Relaxed crystal structures

NaNiCuP2 (I-4m2), relaxed in r2SCAN:
{"group": "I-4m2", "cell": {"a": 3.891, "c": 9.34}, "sites": [["Na", "2a", 0, 0, 0], ["Ni", "2c", 0, 0.5, 0.25], ["Cu", "2d", 0, 0.5, 0.75], ["P", "4e", 0, 0, 0.3815]]}

YCoNiP2 (I-4m2), relaxed in r2SCAN:
{"group": "I-4m2", "cell": {"a": 3.825, "c": 9.478}, "sites": [["Y", "2a", 0, 0, 0], ["Ni", "2c", 0, 0.5, 0.25], ["Co", "2d", 0, 0.5, 0.75], ["P", "4e", 0, 0, 0.3766]]}
